Relaxed surfaces of FeCuGe2Ni (P3m1)

Miller indices refer to the conventional cell with roughly a = 4.0 Å, c = 5.0 Å. A slab's termination, or an adsorbate's site, needn't be the most stable one. Unless it was free, the lattice is the bulk crystal's, which may come from another functional.

A (01-11) slab (16 Cu, 16 Fe, 32 Ge and 16 Ni atoms), relaxed in r2SCAN with the first 40 atoms held:
80
Lattice="6.4215 0 0 -1.5358 14.9612 0 0 0 24.2913" pbc="T T F"
Ge 5.95 0.194 6.134
Ge 0.821 3.926 6.132
Ge 1.972 7.675 6.134
Ge 3.264 11.407 6.132
Fe 5.172 2.565 6.214
Fe -0.056 6.225 6.234
Fe 1.194 10.046 6.214
Fe 2.387 13.705 6.234
Ge 4.316 4.867 6.281
Ge 0.338 12.347 6.281
Ge 3.21 1.085 6.354
Ge -0.769 8.566 6.354
Ni 2.893 3.249 7.076
Ni 4.11 7.006 7.091
Ni -1.086 10.73 7.076
Ni 0.131 14.487 7.091
Cu 0.809 1.857 7.48
Cu 2.036 5.607 7.505
Cu 3.252 9.337 7.48
Cu 4.478 13.087 7.505
Ge 5.053 2.558 8.651
Ge -0.141 6.328 8.67
Ge 1.074 10.039 8.651
Ge 2.301 13.809 8.67
Fe 2.874 1.225 8.923
Fe 4.106 4.907 8.906
Fe 5.317 8.706 8.923
Fe 0.127 12.388 8.906
Ge 1.96 3.574 9.205
Ge 3.238 7.297 9.245
Ge 4.403 11.054 9.205
Ge -0.741 14.778 9.245
Ni 0.574 1.96 10.018
Ni 3.017 9.44 10.018
Ni 1.847 5.686 10.055
Ni 4.29 13.167 10.055
Cu 4.843 0.578 10.289
Cu -0.356 4.357 10.308
Cu 0.864 8.058 10.289
Cu 2.087 11.838 10.308
Ge 2.698 1.288 11.522
Ge 3.893 5.049 11.518
Ge 5.141 8.769 11.522
Ge -0.086 12.529 11.518
Fe 1.708 3.627 11.742
Fe 4.151 11.107 11.742
Fe 2.928 7.456 11.779
Fe -1.051 14.936 11.779
Ge 5.951 2.317 12.006
Ge 0.808 6.035 12.042
Ge 1.973 9.797 12.006
Ge 3.251 13.515 12.042
Ni 4.667 0.667 13.017
Cu 3.742 3.049 13.027
Ni 5.91 4.403 13.009
Cu 4.96 6.759 13.021
Ni 0.688 8.147 13.017
Cu -0.237 10.53 13.027
Ni 1.931 11.883 13.009
Cu 0.981 14.24 13.021
Ge 0.329 0.014 14.291
Ge 1.538 3.758 14.272
Ge 2.772 7.494 14.291
Ge 3.981 11.239 14.272
Fe 5.751 2.386 14.561
Fe 0.563 6.153 14.568
Fe 1.773 9.867 14.561
Fe 3.006 13.634 14.568
Cu 1.635 1.665 15.309
Cu 2.855 5.393 15.315
Cu 4.078 9.145 15.309
Cu -1.124 12.874 15.315
Ge 3.973 0.9 15.421
Ge 5.238 4.63 15.398
Ge -0.006 8.381 15.421
Ge 1.26 12.111 15.398
Ni 3.536 3.119 15.517
Ni 4.75 6.846 15.517
Ni -0.443 10.599 15.517
Ni 0.772 14.326 15.517

A (01-11) slab (16 Cu, 16 Fe, 32 Ge and 16 Ni atoms), relaxed in r2SCAN with the first 40 atoms held:
80
Lattice="6.4215 0 0 -1.5358 14.9612 0 0 0 24.2913" pbc="T T F"
Ni 3.542 3.136 6.216
Ni 4.757 6.86 6.225
Ni -0.437 10.617 6.216
Ni 0.778 14.34 6.225
Cu 1.627 1.684 6.449
Cu 4.07 9.164 6.449
Ge 3.967 0.924 6.468
Ge 5.244 4.644 6.473
Cu 2.857 5.409 6.477
Ge -0.012 8.404 6.468
Ge 1.265 12.125 6.473
Cu -1.122 12.89 6.477
Fe 5.759 2.39 7.28
Fe 0.574 6.178 7.271
Fe 1.78 9.871 7.28
Fe 3.017 13.659 7.271
Ge 0.317 0.039 7.487
Ge 1.509 3.778 7.488
Ge 2.76 7.519 7.487
Ge 3.951 11.258 7.488
Cu 3.684 3.09 8.651
Cu 4.904 6.791 8.67
Cu -0.295 10.571 8.651
Cu 0.925 14.272 8.67
Ni 4.613 0.693 8.942
Ni 5.887 4.42 8.905
Ni 0.635 8.174 8.942
Ni 1.908 11.9 8.905
Ge 0.856 6.031 9.715
Ge 3.299 13.511 9.715
Ge 6 2.307 9.755
Ge 2.021 9.787 9.755
Fe 2.935 7.439 10.036
Fe -1.043 14.92 10.036
Fe 1.724 3.64 10.054
Fe 4.167 11.121 10.054
Ge 2.671 1.292 10.308
Ge 3.898 5.062 10.29
Ge 5.114 8.772 10.308
Ge -0.08 12.542 10.29
Cu -0.39 4.344 11.449
Cu 2.053 11.825 11.449
Cu 4.824 0.612 11.465
Cu 0.845 8.093 11.465
Ni 0.706 1.914 11.735
Ni 1.943 5.668 11.702
Ni 3.148 9.395 11.735
Ni 4.386 13.148 11.702
Ge 2.021 3.574 12.703
Ge 3.291 7.283 12.709
Ge 4.464 11.055 12.703
Ge -0.687 14.763 12.709
Ge -0.129 6.327 12.946
Ge 2.313 13.807 12.946
Ge 5.055 2.585 12.987
Ge 1.076 10.066 12.987
Fe 2.938 1.212 13.089
Fe 4.175 4.938 13.097
Fe 5.381 8.693 13.089
Fe 0.196 12.419 13.097
Cu 0.681 1.933 14.303
Cu 1.923 5.67 14.279
Cu 3.124 9.414 14.303
Cu 4.366 13.151 14.279
Ni 2.662 3.348 14.919
Ni 5.105 10.828 14.919
Ni 3.847 7.138 14.972
Ni -0.132 14.619 14.972
Fe 4.969 2.674 15.43
Fe -0.279 6.325 15.371
Fe 0.99 10.155 15.43
Fe 2.164 13.806 15.371
Ge 5.659 0.303 15.607
Ge 3.016 1.185 15.642
Ge 0.566 4.056 15.624
Ge 1.68 7.784 15.607
Ge 5.459 8.666 15.642
Ge 3.009 11.536 15.624
Ge 4.119 4.967 15.65
Ge 0.141 12.448 15.65

A (01-11) slab with H added as an adsorbate (16 Cu, 16 Fe, 32 Ge, 1 H and 16 Ni atoms, net moment 0.1 μB), relaxed in r2SCAN with the first 40 atoms held:
81
Lattice="6.4215 0 0 -1.5358 14.9612 0 0 0 24.2913" pbc="T T F"
Ge 5.95 0.194 6.134
Ge 0.821 3.926 6.132
Ge 1.972 7.675 6.134
Ge 3.264 11.407 6.132
Fe 5.172 2.565 6.214
Fe -0.056 6.225 6.234
Fe 1.194 10.046 6.214
Fe 2.387 13.705 6.234
Ge 4.316 4.867 6.281
Ge 0.338 12.347 6.281
Ge 3.21 1.085 6.354
Ge -0.769 8.566 6.354
Ni 2.893 3.249 7.076
Ni 4.11 7.006 7.091
Ni -1.086 10.73 7.076
Ni 0.131 14.487 7.091
Cu 0.809 1.857 7.48
Cu 2.036 5.607 7.505
Cu 3.252 9.337 7.48
Cu 4.478 13.087 7.505
Ge 5.053 2.558 8.651
Ge -0.141 6.328 8.67
Ge 1.074 10.039 8.651
Ge 2.301 13.809 8.67
Fe 2.874 1.225 8.923
Fe 4.106 4.907 8.906
Fe 5.317 8.706 8.923
Fe 0.127 12.388 8.906
Ge 1.96 3.574 9.205
Ge 3.238 7.297 9.245
Ge 4.403 11.054 9.205
Ge -0.741 14.778 9.245
Ni 0.574 1.96 10.018
Ni 3.017 9.44 10.018
Ni 1.847 5.686 10.055
Ni 4.29 13.167 10.055
Cu 4.843 0.578 10.289
Cu -0.356 4.357 10.308
Cu 0.864 8.058 10.289
Cu 2.087 11.838 10.308
Ge 5.11 8.768 11.45
Ge -0.105 12.563 11.449
Ge 2.679 1.306 11.454
Ge 3.871 5.074 11.484
Fe 1.706 3.602 11.741
Fe 4.077 11.106 11.817
Fe 2.861 7.498 11.888
Fe -1.153 14.951 11.94
Ge 5.923 2.321 12.006
Ge 0.834 6.07 12.049
Ge 1.94 9.811 12.015
Ge 3.23 13.536 12.052
Cu -0.217 10.562 12.895
Cu 1.008 14.256 12.886
Ni 4.526 0.762 13.027
Ni 5.933 4.427 12.952
Cu 4.947 6.697 12.959
Ni 0.541 8.199 13.011
Ni 1.86 11.927 13.039
Cu 3.774 3.193 13.062
Cu 4.577 8.986 14.028
Cu 2.176 1.525 14.064
Cu -0.598 12.753 14.096
Ge 1.54 3.833 14.322
Ge 2.768 7.424 14.446
Ge 3.939 11.276 14.436
Ge 0.33 0.069 14.545
Fe 5.907 2.392 14.518
Fe 0.641 6.177 14.534
Fe 1.946 9.801 14.522
Fe 3.192 13.631 14.515
Ge 5.269 4.65 15.298
Ni 4.831 6.896 15.439
Ni -0.36 10.606 15.354
Ni 0.942 14.324 15.364
Ge 4.174 0.901 15.539
Ge 0.144 8.39 15.505
Ge 1.418 12.073 15.49
Ni 3.56 3.106 15.552
Cu 2.861 5.365 15.623
H 3.004 4.029 16.676

A (01-11) slab with H added as an adsorbate (16 Cu, 16 Fe, 32 Ge, 1 H and 16 Ni atoms, net moment 1.5 μB), relaxed in r2SCAN with the first 40 atoms held:
81
Lattice="6.4215 0 0 -1.5358 14.9612 0 0 0 24.2913" pbc="T T F"
Ge 5.95 0.194 6.134
Ge 0.821 3.926 6.132
Ge 1.972 7.675 6.134
Ge 3.264 11.407 6.132
Fe 5.172 2.565 6.214
Fe -0.056 6.225 6.234
Fe 1.194 10.046 6.214
Fe 2.387 13.705 6.234
Ge 4.316 4.867 6.281
Ge 0.338 12.347 6.281
Ge 3.21 1.085 6.354
Ge -0.769 8.566 6.354
Ni 2.893 3.249 7.076
Ni 4.11 7.006 7.091
Ni -1.086 10.73 7.076
Ni 0.131 14.487 7.091
Cu 0.809 1.857 7.48
Cu 2.036 5.607 7.505
Cu 3.252 9.337 7.48
Cu 4.478 13.087 7.505
Ge 5.053 2.558 8.651
Ge -0.141 6.328 8.67
Ge 1.074 10.039 8.651
Ge 2.301 13.809 8.67
Fe 2.874 1.225 8.923
Fe 4.106 4.907 8.906
Fe 5.317 8.706 8.923
Fe 0.127 12.388 8.906
Ge 1.96 3.574 9.205
Ge 3.238 7.297 9.245
Ge 4.403 11.054 9.205
Ge -0.741 14.778 9.245
Ni 0.574 1.96 10.018
Ni 3.017 9.44 10.018
Ni 1.847 5.686 10.055
Ni 4.29 13.167 10.055
Cu 4.843 0.578 10.289
Cu -0.356 4.357 10.308
Cu 0.864 8.058 10.289
Cu 2.087 11.838 10.308
Ge 2.664 1.328 11.354
Ge 3.891 5.121 11.429
Ge -0.144 12.498 11.416
Ge 5.101 8.773 11.461
Fe 1.627 3.693 11.843
Fe 2.835 7.459 11.903
Fe 4.052 11.114 11.863
Ge 1.935 9.802 11.993
Ge 5.958 2.3 12.057
Ge 0.783 6.057 12.058
Ge 3.224 13.532 12.067
Fe -1.24 14.943 12.069
Cu 0.994 14.222 12.686
Cu 3.785 3.082 12.763
Cu 4.977 6.791 12.921
Cu -0.231 10.512 12.884
Ni 5.819 4.46 13.047
Ni 1.815 11.928 13.033
Ni 4.424 0.741 13.121
Ni 0.625 8.178 13.107
Cu 1.971 1.538 13.689
Cu 3.365 5.151 14.088
Cu -0.458 12.765 14.106
Cu 4.677 8.946 14.234
Fe 2.056 9.855 14.45
Fe 5.988 2.282 14.469
Ge 1.499 3.749 14.547
Ge 2.79 7.469 14.531
Ge 4.131 11.242 14.504
Fe 3.378 13.55 14.465
Fe 0.732 6.078 14.575
Ge 0.445 0.008 14.763
Ni 1.236 14.601 15.101
Ni 3.618 2.687 15.16
Ni -0.03 10.566 15.33
Ni 4.927 6.667 15.375
Ge 5.26 4.379 15.505
Ge 1.539 12.293 15.511
Ge 0.188 8.277 15.62
Ge 4.637 0.724 15.945
H 5.05 0.579 17.422

A (01-11) slab (16 Cu, 16 Fe, 32 Ge and 16 Ni atoms, net moment 0.1 μB), relaxed in r2SCAN with the first 40 atoms held:
80
Lattice="6.4215 0 0 -1.5358 14.9612 0 0 0 24.2913" pbc="T T F"
Ge 5.95 0.194 6.134
Ge 0.821 3.926 6.132
Ge 1.972 7.675 6.134
Ge 3.264 11.407 6.132
Fe 5.172 2.565 6.214
Fe -0.056 6.225 6.234
Fe 1.194 10.046 6.214
Fe 2.387 13.705 6.234
Ge 4.316 4.867 6.281
Ge 0.338 12.347 6.281
Ge 3.21 1.085 6.354
Ge -0.769 8.566 6.354
Ni 2.893 3.249 7.076
Ni 4.11 7.006 7.091
Ni -1.086 10.73 7.076
Ni 0.131 14.487 7.091
Cu 0.809 1.857 7.48
Cu 2.036 5.607 7.505
Cu 3.252 9.337 7.48
Cu 4.478 13.087 7.505
Ge 5.053 2.558 8.651
Ge -0.141 6.328 8.67
Ge 1.074 10.039 8.651
Ge 2.301 13.809 8.67
Fe 2.874 1.225 8.923
Fe 4.106 4.907 8.906
Fe 5.317 8.706 8.923
Fe 0.127 12.388 8.906
Ge 1.96 3.574 9.205
Ge 3.238 7.297 9.245
Ge 4.403 11.054 9.205
Ge -0.741 14.778 9.245
Ni 0.574 1.96 10.018
Ni 3.017 9.44 10.018
Ni 1.847 5.686 10.055
Ni 4.29 13.167 10.055
Cu 4.843 0.578 10.289
Cu -0.356 4.357 10.308
Cu 0.864 8.058 10.289
Cu 2.087 11.838 10.308
Ge 2.69 1.305 11.449
Ge 5.121 8.758 11.45
Ge -0.102 12.558 11.442
Ge 3.875 5.075 11.477
Fe 1.697 3.597 11.762
Fe 2.882 7.495 11.848
Fe 4.087 11.103 11.815
Fe 0.399 -0.001 11.929
Ge 5.929 2.335 12.006
Ge 1.945 9.803 12.012
Ge 0.838 6.056 12.059
Ge 3.251 13.534 12.065
Cu -0.206 10.545 12.887
Cu 1.025 14.247 12.871
Ni 4.557 0.759 13.041
Cu 3.794 3.176 12.995
Ni -0.444 4.421 13.036
Cu 4.943 6.687 12.968
Ni 0.576 8.17 13.042
Ni 1.859 11.921 13.026
Cu 2.169 1.489 14.028
Cu 4.582 9 14.002
Cu -0.624 12.755 14.046
Ge 1.548 3.791 14.348
Ge 2.721 7.502 14.391
Ge 3.922 11.276 14.433
Ge 0.283 0.068 14.536
Fe 1.915 9.834 14.53
Fe 3.166 13.608 14.53
Fe 5.903 2.408 14.56
Fe 0.587 6.159 14.608
Cu 2.932 5.38 15.328
Ni 3.587 3.04 15.439
Ge 5.228 4.659 15.403
Ni 4.801 6.941 15.44
Ni -0.391 10.628 15.351
Ni 0.882 14.318 15.354
Ge 4.158 0.845 15.535
Ge 0.124 8.417 15.524
Ge 1.385 12.087 15.477
